Relaxed structures: Pm-3m ScPt(110) on Fddd InOF(011)

6 cells of ScPt(110) on 2 of InOF(011), with [001] along [01-1]; the film is strained by +1.2% and +0.7% in the plane and −0.7% along its normal. The learned potential PET-MAD placed the film on the substrate, for up to three pairs of terminations. DFT then relaxed up to 6 Å on each side of the interface, with the rest of the substrate held and the rest of the film rigid, and the same atoms of each slab alone.

The interface (48 F, 48 In, 48 O, 30 Pt and 30 Sc atoms), relaxed in r2SCAN+rVV10:
204
Lattice="6.6107 0 0 0 14.0899 0 0 0 43.2" pbc="T T F"
F 4.369 3.369 6.679
F 4.369 10.414 6.679
O 3.788 6.985 7.335
O 3.788 14.03 7.335
O 0.454 5.308 7.376
O 0.454 12.353 7.376
F 6.495 1.102 7.61
F 6.495 8.147 7.61
In 4.928 5.231 7.761
In 1.721 6.915 7.849
In 4.928 12.276 7.761
In 1.721 13.96 7.849
In 4.474 1.783 8.204
In 4.474 8.828 8.204
In 1.112 3.582 8.424
F 2.927 4.697 8.448
In 1.112 10.627 8.424
F 2.927 11.741 8.448
O 2.282 1.841 8.613
O 2.282 8.886 8.613
O 5.631 3.491 8.88
O 5.631 10.536 8.88
F 5.237 6.237 9.631
F 5.237 13.282 9.631
F 1.619 6.456 9.885
F 1.619 13.501 9.885
O 4.402 1.729 10.483
O 4.402 8.774 10.483
O 1.199 3.531 10.586
O 1.199 10.576 10.586
In 2.31 1.734 10.949
In 2.31 8.779 10.949
In 5.63 3.465 11.013
In 5.63 10.51 11.013
F 0.316 1.062 11.32
F 3.765 4.471 11.304
F 0.316 8.107 11.32
F 3.765 11.516 11.304
In 5.092 7.03 11.599
In 5.092 14.075 11.599
In 1.816 5.255 11.664
In 1.816 12.3 11.664
O 2.958 0 12.045
O 6.263 5.284 12.045
O 2.958 7.045 12.045
O 6.263 12.329 12.045
F 2.385 2.642 12.932
F 5.69 2.642 12.932
F 2.385 9.687 12.932
F 5.69 9.687 12.932
O 5.117 0 13.818
O 1.812 5.284 13.818
O 5.117 7.045 13.818
O 1.812 12.329 13.818
In 2.972 0 14.229
In 6.277 5.284 14.229
In 2.972 7.045 14.229
In 6.277 12.329 14.229
F 1.054 0.881 14.553
F 4.359 4.403 14.553
F 1.054 7.926 14.553
F 4.359 11.448 14.553
In 5.746 1.761 14.876
In 2.441 3.522 14.876
In 5.746 8.806 14.876
In 2.441 10.567 14.876
O 3.601 1.761 15.287
O 0.296 3.522 15.287
O 3.601 8.806 15.287
O 0.296 10.567 15.287
F 3.028 6.164 16.174
F 6.333 6.164 16.174
F 3.028 13.209 16.174
F 6.333 13.209 16.174
O 5.76 1.761 17.061
O 2.455 3.522 17.061
O 5.76 8.806 17.061
O 2.455 10.567 17.061
In 3.615 1.761 17.472
In 0.31 3.522 17.472
In 3.615 8.806 17.472
In 0.31 10.567 17.472
F 1.697 0.881 17.795
F 5.002 4.403 17.795
F 1.697 7.926 17.795
F 5.002 11.448 17.795
In 6.389 0 18.119
In 3.084 5.284 18.119
In 6.389 7.045 18.119
In 3.084 12.329 18.119
O 4.244 0 18.53
O 0.939 5.284 18.53
O 4.244 7.045 18.53
O 0.939 12.329 18.53
F 0.366 2.642 19.416
F 3.671 2.642 19.416
F 0.366 9.687 19.416
F 3.671 9.687 19.416
O 3.063 5.279 20.29
O 6.363 7.045 20.292
O 6.466 14.038 20.349
O 3.15 12.351 20.351
In 4.322 0.018 20.715
In 4.244 6.973 20.747
In 0.996 12.265 20.692
In 0.948 5.355 20.762
F 5.591 4.556 21.008
F 2.272 7.771 21.006
F 2.425 0.866 21.13
F 5.692 11.502 21.233
In 0.518 1.765 21.291
In 3.721 3.566 21.308
In 3.789 10.552 21.327
In 0.386 8.731 21.361
O 4.99 1.87 21.623
O 1.632 10.418 21.615
O 1.551 3.577 21.784
O 4.834 8.75 21.783
F 4.137 6.095 22.766
F 0.781 6.346 22.755
F 1.248 12.697 22.876
F 4.38 13.707 22.889
O 0.607 1.499 23.417
O 3.682 3.42 23.456
O 3.759 10.767 23.495
O 0.243 8.977 23.596
In 5.029 1.82 23.733
In 1.63 10.59 23.71
In 1.6 3.358 23.957
F 2.76 8.28 24.018
In 4.77 8.808 23.95
F 6.162 3.925 24.05
In 4.331 5.038 24.7
In 0.985 7.231 24.729
F 6.174 11.763 24.663
In 4.057 12.675 24.816
In 0.96 13.893 24.791
O 2.072 5.203 25.044
F 2.923 1.608 25.085
O 5.355 6.97 25.082
O 5.431 0.511 25.239
O 1.675 10.638 25.756
F 4.734 10.02 25.941
F 0.752 2.302 25.988
Sc 6.519 10.922 26.598
Sc 2.361 5.692 27.001
Sc 5.696 6.342 27.032
Sc 5.786 1.294 27.066
Sc 2.483 1.539 27.069
Sc 3.032 10.567 27.161
Pt 4.238 3.712 27.418
Pt 0.923 8.256 27.373
Pt 4.001 13.205 27.509
Pt 0.903 13.328 27.517
Pt 3.728 7.925 27.645
Pt 0.516 4.031 27.724
Pt 0.901 10.636 29.169
Pt 4.072 1.338 29.424
Sc 5.702 8.448 29.463
Sc 5.746 12.947 29.505
Pt 0.779 1.326 29.618
Sc 2.407 3.64 29.584
Sc 2.435 13.024 29.623
Sc 5.643 3.619 29.707
Pt 4.092 5.921 29.663
Pt 0.674 6.064 29.661
Sc 2.333 8.287 29.691
Pt 4.037 10.66 29.755
Sc 2.383 1.232 31.865
Sc 5.688 1.232 31.865
Pt 0.73 3.58 31.865
Pt 4.035 3.58 31.865
Sc 2.383 5.928 31.865
Sc 5.688 5.928 31.865
Pt 0.73 8.277 31.865
Pt 4.035 8.277 31.865
Sc 2.383 10.625 31.865
Sc 5.688 10.625 31.865
Pt 0.73 12.973 31.865
Pt 4.035 12.973 31.865
Sc 2.382 3.57 34.138
Sc 5.687 3.57 34.138
Sc 2.382 8.267 34.138
Sc 5.687 8.267 34.138
Sc 2.382 12.963 34.138
Sc 5.687 12.963 34.138
Pt 0.726 1.221 34.181
Pt 4.032 1.221 34.181
Pt 0.726 5.917 34.181
Pt 4.032 5.917 34.181
Pt 0.726 10.614 34.181
Pt 4.032 10.614 34.181
Pt 0.73 3.567 36.211
Pt 4.035 3.567 36.211
Pt 0.73 8.264 36.211
Pt 4.035 8.264 36.211
Pt 0.73 12.961 36.211
Pt 4.035 12.961 36.211
Sc 2.386 1.223 36.449
Sc 5.691 1.223 36.449
Sc 2.386 5.919 36.449
Sc 5.691 5.919 36.449
Sc 2.386 10.616 36.449
Sc 5.691 10.616 36.449

The strained slab of Pm-3m ScPt(110) alone (30 Pt and 30 Sc atoms), relaxed in r2SCAN+rVV10:
60
Lattice="6.6107 0 0 0 14.0899 0 0 0 22.4" pbc="T T F"
Sc 2.437 1.218 6.641
Sc 5.742 1.218 6.641
Sc 2.437 5.915 6.641
Sc 5.742 5.915 6.641
Sc 2.437 10.612 6.641
Sc 5.742 10.612 6.641
Pt 0.783 3.566 6.865
Pt 4.088 3.566 6.865
Pt 0.783 8.262 6.865
Pt 4.088 8.262 6.865
Pt 0.783 12.959 6.865
Pt 4.088 12.959 6.865
Pt 0.782 1.219 8.916
Pt 4.088 1.219 8.916
Pt 0.782 5.915 8.916
Pt 4.088 5.915 8.916
Pt 0.782 10.612 8.916
Pt 4.088 10.612 8.916
Sc 2.436 3.567 8.95
Sc 5.741 3.567 8.95
Sc 2.436 8.264 8.95
Sc 5.741 8.264 8.95
Sc 2.436 12.96 8.95
Sc 5.741 12.96 8.95
Sc 2.436 1.22 11.2
Sc 5.741 1.22 11.2
Pt 0.783 3.568 11.2
Pt 4.089 3.568 11.2
Sc 2.436 5.916 11.2
Sc 5.741 5.916 11.2
Pt 0.783 8.265 11.2
Pt 4.089 8.265 11.2
Sc 2.436 10.613 11.2
Sc 5.741 10.613 11.2
Pt 0.783 12.961 11.2
Pt 4.089 12.961 11.2
Pt 0.78 1.208 13.516
Pt 4.085 1.208 13.516
Sc 2.436 3.558 13.473
Sc 5.741 3.558 13.473
Pt 0.78 5.905 13.516
Pt 4.085 5.905 13.516
Sc 2.436 8.255 13.473
Sc 5.741 8.255 13.473
Pt 0.78 10.602 13.516
Pt 4.085 10.602 13.516
Sc 2.436 12.951 13.473
Sc 5.741 12.951 13.473
Pt 0.783 3.555 15.546
Pt 4.089 3.555 15.546
Pt 0.783 8.252 15.546
Pt 4.089 8.252 15.546
Pt 0.783 12.949 15.546
Pt 4.089 12.949 15.546
Sc 2.439 1.211 15.784
Sc 5.745 1.211 15.784
Sc 2.439 5.907 15.784
Sc 5.745 5.907 15.784
Sc 2.439 10.604 15.784
Sc 5.745 10.604 15.784
